Relaxed point defects in TaHfN3 (R3c)

Each is one defect in a periodic cell, named by the atoms that it adds and removes. Nearby atoms may have rearranged, and its site needn't be the most stable one. Unless it was free, the lattice is the bulk crystal's, which may come from another functional.

One N vacancy (Hf16N47Ta16), relaxed in r2SCAN:
79
Lattice="5.3716 9.304 0 0 -18.6079 0 0 6.2026 -9.6223" pbc="T T T"
Ta 2.656 -7.763 -9.588
Ta 0.003 -3.08 -9.581
Ta 2.681 1.524 -9.58
N 1.591 -9.204 -8.698
N 1.964 -6.118 -8.724
N 4.321 -4.508 -8.716
N 1.779 -3.29 -8.716
N 1.613 0.114 -8.724
N 4.469 1.312 -8.734
N 1.968 3.181 -8.733
N 4.312 4.754 -8.727
N 1.787 5.999 -8.721
N 4.639 7.841 -8.72
N 4.455 10.648 -8.717
Hf 0 3.108 -7.886
Hf 5.365 3.089 -7.882
Hf 2.661 7.733 -7.89
Hf 2.58 -1.528 -7.82
Ta 0.037 -9.275 -7.157
Ta 2.678 -4.643 -7.173
Ta 2.696 4.643 -7.173
Ta 5.313 9.342 -7.184
N 1.043 -10.762 -6.338
N 0.711 -7.648 -6.302
N 3.74 -6.09 -6.322
N 0.905 -4.843 -6.319
N 3.403 -3.005 -6.315
N 1.055 -1.436 -6.347
N 3.601 -0.212 -6.339
N 0.711 1.641 -6.318
N 3.747 3.206 -6.315
N 0.909 4.449 -6.328
N 3.401 6.29 -6.317
N 3.573 9.112 -6.305
Hf 0 -12.418 -5.502
Hf 2.693 -7.735 -5.455
Hf 0.002 -3.096 -5.487
Hf 2.69 1.535 -5.487
Ta 0.01 -15.503 -4.774
Ta 2.688 -10.857 -4.765
Ta 0.001 -6.202 -4.763
Ta 2.713 -1.553 -4.765
N 1.624 -12.303 -3.912
N 1.966 -9.219 -3.9
N 4.306 -7.632 -3.91
N 1.77 -6.397 -3.901
N 4.655 -4.568 -3.921
N 1.63 -2.985 -3.914
N 4.475 -1.749 -3.907
N 1.966 0.089 -3.918
N 4.309 1.664 -3.912
N 1.782 2.901 -3.914
N 4.654 4.756 -3.9
N 4.462 7.567 -3.916
Hf 2.696 -4.647 -3.078
Hf 5.369 0.009 -3.07
Hf 2.683 4.637 -3.075
Hf 5.368 9.325 -3.106
Ta 0.023 -12.397 -2.383
Ta 2.677 1.543 -2.36
Ta 5.357 6.168 -2.382
Ta 2.681 -7.763 -2.344
N 1.066 -13.869 -1.502
N 0.717 -10.774 -1.502
N 3.751 -9.188 -1.494
N 0.9 -7.952 -1.492
N 3.402 -6.12 -1.493
N 1.058 -4.54 -1.505
N 3.611 -3.318 -1.522
N 0.74 -1.45 -1.503
N 3.747 0.107 -1.505
N 0.894 1.358 -1.503
N 3.399 3.193 -1.51
N 3.598 6.02 -1.494
Hf 2.678 -10.847 -0.655
Hf 5.366 -6.187 -0.69
Hf 2.77 -1.598 -0.67
Hf 5.352 3.108 -0.672
Ta 0.104 -0.158 -0.081
